Relaxed surfaces of Sr2Cu3Ge5 (Ibam)

Miller indices refer to the conventional cell with roughly a = 10.4 Å, b = 12.2 Å, c = 6.2 Å. A slab's termination, or an adsorbate's site, needn't be the most stable one. Unless it was free, the lattice is the bulk crystal's, which may come from another functional.

A (101) slab (12 Cu, 20 Ge and 8 Sr atoms), relaxed in r2SCAN:
40
Lattice="8.5321 0 0 -0.1114 8.5314 0 0 0 24.5686" pbc="T T F"
Ge 1.639 8.242 7.865
Cu 5.946 3.688 8.111
Sr 4.584 6.82 8.209
Ge 6.015 1.246 8.305
Sr 0.476 2.598 8.299
Ge 1.459 5.837 8.349
Ge 3.53 3.655 8.416
Cu 7.859 7.952 8.639
Ge 7.469 5.51 8.707
Cu 3.483 1.18 8.826
Cu 2.75 5.086 10.353
Ge 7.321 0.804 10.515
Ge 2.637 2.613 10.788
Ge 4.785 0.501 10.862
Ge 0.297 4.881 10.907
Cu 6.889 6.809 10.939
Sr 5.786 3.673 10.994
Sr 1.53 8.015 11.109
Ge 4.441 6.503 11.479
Cu 0.259 2.477 11.665
Cu 3.873 1.709 12.904
Ge 8.112 6.215 13.09
Sr 2.491 4.703 13.46
Sr 6.878 0.514 13.575
Cu 5.664 5.91 13.629
Ge 7.88 3.685 13.706
Ge 3.724 7.837 13.662
Ge 1.495 1.574 13.781
Ge 5.343 3.382 14.054
Cu 1.271 7.632 14.216
Cu 0.649 3.007 15.743
Cu 4.694 4.767 15.93
Ge 5.084 7.208 15.862
Ge 0.603 0.532 16.152
Ge 2.562 6.881 16.219
Sr 3.656 1.589 16.27
Ge 6.649 2.941 16.264
Sr 7.969 5.898 16.36
Cu 6.719 0.499 16.458
Ge 2.382 4.477 16.703

A (101) slab with H added as an adsorbate (12 Cu, 20 Ge, 1 H and 8 Sr atoms), relaxed in r2SCAN with the first 22 atoms held:
41
Lattice="8.5321 0 0 -0.1114 8.5314 0 0 0 24.5686" pbc="T T F"
Ge 1.639 8.242 6.615
Cu 5.946 3.688 6.861
Sr 0.476 2.598 7.049
Sr 4.584 6.82 6.959
Ge 6.015 1.246 7.055
Ge 1.459 5.837 7.099
Ge 3.53 3.655 7.166
Cu 7.859 7.952 7.389
Ge 7.469 5.51 7.457
Cu 3.483 1.18 7.576
Cu 2.75 5.086 9.103
Ge 7.321 0.804 9.265
Ge 2.637 2.613 9.538
Ge 4.785 0.501 9.612
Sr 5.786 3.673 9.744
Ge 0.297 4.881 9.657
Cu 6.889 6.809 9.689
Sr 1.53 8.015 9.859
Ge 4.441 6.503 10.229
Cu 0.259 2.477 10.415
Cu 3.873 1.709 11.654
Ge 8.112 6.215 11.84
Sr 6.889 0.528 12.33
Sr 2.494 4.707 12.252
Cu 5.644 5.939 12.38
Ge 1.503 1.583 12.506
Ge 7.9 3.679 12.458
Ge 3.734 7.834 12.451
Ge 5.375 3.411 12.768
Cu 1.247 7.668 12.905
Cu 0.68 3.04 14.512
Cu 4.815 4.809 14.658
Ge 5.11 7.25 14.67
Ge 0.669 0.563 14.916
Ge 2.538 7.114 14.918
Sr 3.725 1.664 14.964
Ge 6.695 3.014 15.006
Sr 7.963 5.948 15.082
Cu 6.776 0.565 15.206
Ge 2.448 4.594 15.396
H 2.461 4.699 16.95

A (101) slab with H added as an adsorbate (12 Cu, 20 Ge, 1 H and 8 Sr atoms), relaxed in r2SCAN with the first 22 atoms held:
41
Lattice="8.5321 0 0 -0.1114 8.5314 0 0 0 24.5686" pbc="T T F"
Ge 1.639 8.242 6.615
Cu 5.946 3.688 6.861
Sr 0.476 2.598 7.049
Sr 4.584 6.82 6.959
Ge 6.015 1.246 7.055
Ge 1.459 5.837 7.099
Ge 3.53 3.655 7.166
Cu 7.859 7.952 7.389
Ge 7.469 5.51 7.457
Cu 3.483 1.18 7.576
Cu 2.75 5.086 9.103
Ge 7.321 0.804 9.265
Ge 2.637 2.613 9.538
Ge 4.785 0.501 9.612
Sr 5.786 3.673 9.744
Ge 0.297 4.881 9.657
Cu 6.889 6.809 9.689
Sr 1.53 8.015 9.859
Ge 4.441 6.503 10.229
Cu 0.259 2.477 10.415
Cu 3.873 1.709 11.654
Ge 8.112 6.215 11.84
Sr 2.454 4.656 12.169
Sr 6.862 0.523 12.326
Ge 7.781 3.722 12.385
Cu 5.688 5.868 12.364
Ge 3.726 7.807 12.396
Ge 1.494 1.531 12.495
Ge 5.292 3.352 12.808
Cu 1.323 7.587 13.049
Cu 0.517 3.023 14.337
Ge 5.125 7.175 14.573
Cu 4.611 4.75 14.658
Ge 0.435 0.514 14.783
Ge 2.682 6.629 14.927
Sr 3.603 1.482 14.956
Ge 6.569 2.96 15.046
Sr 7.976 5.858 15.104
Cu 6.613 0.521 15.239
Ge 2.315 4.297 15.434
H 1.41 0.779 16.004

A (101) slab with H added as an adsorbate (12 Cu, 20 Ge, 1 H and 8 Sr atoms), relaxed in r2SCAN with the first 22 atoms held:
41
Lattice="8.5321 0 0 -0.1114 8.5314 0 0 0 24.5686" pbc="T T F"
Ge 1.639 8.242 6.615
Cu 5.946 3.688 6.861
Sr 0.476 2.598 7.049
Sr 4.584 6.82 6.959
Ge 6.015 1.246 7.055
Ge 1.459 5.837 7.099
Ge 3.53 3.655 7.166
Cu 7.859 7.952 7.389
Ge 7.469 5.51 7.457
Cu 3.483 1.18 7.576
Cu 2.75 5.086 9.103
Ge 7.321 0.804 9.265
Ge 2.637 2.613 9.538
Ge 4.785 0.501 9.612
Sr 5.786 3.673 9.744
Ge 0.297 4.881 9.657
Cu 6.889 6.809 9.689
Sr 1.53 8.015 9.859
Ge 4.441 6.503 10.229
Cu 0.259 2.477 10.415
Cu 3.873 1.709 11.654
Ge 8.112 6.215 11.84
Sr 2.489 4.704 12.199
Sr 6.88 0.514 12.327
Cu 5.651 5.918 12.377
Ge 3.725 7.834 12.409
Ge 1.506 1.558 12.517
Ge 7.877 3.689 12.466
Ge 5.346 3.399 12.794
Cu 1.265 7.622 12.942
Cu 0.697 3.007 14.494
Ge 5.089 7.243 14.643
Cu 4.808 4.797 14.711
Ge 0.647 0.535 14.917
Ge 2.559 7.019 14.946
Sr 3.7 1.658 14.986
Ge 6.718 2.966 14.995
Sr 7.943 5.939 15.109
Cu 6.756 0.522 15.204
Ge 2.277 4.605 15.45
H 3.8 4.285 16.062

A (101) slab with CO added as an adsorbate (1 C, 12 Cu, 20 Ge, 1 O and 8 Sr atoms), relaxed in r2SCAN with the first 22 atoms held:
42
Lattice="8.5321 0 0 -0.1114 8.5314 0 0 0 24.5686" pbc="T T F"
Ge 1.639 8.242 6.615
Cu 5.946 3.688 6.861
Sr 0.476 2.598 7.049
Sr 4.584 6.82 6.959
Ge 6.015 1.246 7.055
Ge 1.459 5.837 7.099
Ge 3.53 3.655 7.166
Cu 7.859 7.952 7.389
Ge 7.469 5.51 7.457
Cu 3.483 1.18 7.576
Cu 2.75 5.086 9.103
Ge 7.321 0.804 9.265
Ge 2.637 2.613 9.538
Ge 4.785 0.501 9.612
Sr 5.786 3.673 9.744
Ge 0.297 4.881 9.657
Cu 6.889 6.809 9.689
Sr 1.53 8.015 9.859
Ge 4.441 6.503 10.229
Cu 0.259 2.477 10.415
Cu 3.873 1.709 11.654
Ge 8.112 6.215 11.84
Sr 2.485 4.711 12.189
Sr 6.875 0.524 12.38
Ge 7.865 3.687 12.448
Cu 5.688 5.886 12.357
Ge 3.709 7.842 12.391
Ge 1.492 1.583 12.511
Ge 5.324 3.38 12.791
Cu 1.275 7.63 12.964
Cu 0.676 3.034 14.472
Ge 5.128 7.235 14.522
Cu 4.687 4.804 14.632
Ge 0.599 0.574 14.859
Ge 2.633 6.865 14.948
Sr 3.679 1.588 15.004
Ge 6.697 2.936 14.964
Sr 7.992 5.913 15.119
Ge 2.404 4.47 15.423
Cu 6.737 0.46 15.487
C 6.655 0.402 17.307
O 6.591 0.394 18.449

A (101) slab with CO added as an adsorbate (1 C, 12 Cu, 20 Ge, 1 O and 8 Sr atoms), relaxed in r2SCAN with the first 22 atoms held:
42
Lattice="8.5321 0 0 -0.1114 8.5314 0 0 0 24.5686" pbc="T T F"
Ge 1.639 8.242 6.615
Cu 5.946 3.688 6.861
Sr 0.476 2.598 7.049
Sr 4.584 6.82 6.959
Ge 6.015 1.246 7.055
Ge 1.459 5.837 7.099
Ge 3.53 3.655 7.166
Cu 7.859 7.952 7.389
Ge 7.469 5.51 7.457
Cu 3.483 1.18 7.576
Cu 2.75 5.086 9.103
Ge 7.321 0.804 9.265
Ge 2.637 2.613 9.538
Ge 4.785 0.501 9.612
Sr 5.786 3.673 9.744
Ge 0.297 4.881 9.657
Cu 6.889 6.809 9.689
Sr 1.53 8.015 9.859
Ge 4.441 6.503 10.229
Cu 0.259 2.477 10.415
Cu 3.873 1.709 11.654
Ge 8.112 6.215 11.84
Sr 2.508 4.71 12.232
Sr 6.889 0.507 12.312
Ge 7.905 3.685 12.438
Cu 5.651 5.908 12.411
Ge 3.716 7.845 12.396
Ge 1.51 1.563 12.518
Ge 5.366 3.39 12.799
Cu 1.244 7.647 12.918
Cu 0.719 3.006 14.469
Ge 5.076 7.233 14.592
Cu 4.934 4.762 14.792
Ge 6.782 2.912 14.923
Ge 2.541 7.022 14.876
Ge 0.675 0.526 14.956
Sr 3.716 1.591 15.07
Sr 7.894 5.939 15.104
Cu 6.78 0.466 15.184
Ge 2.207 4.642 15.511
C 4.005 4.114 16.33
O 4.143 3.18 17.091
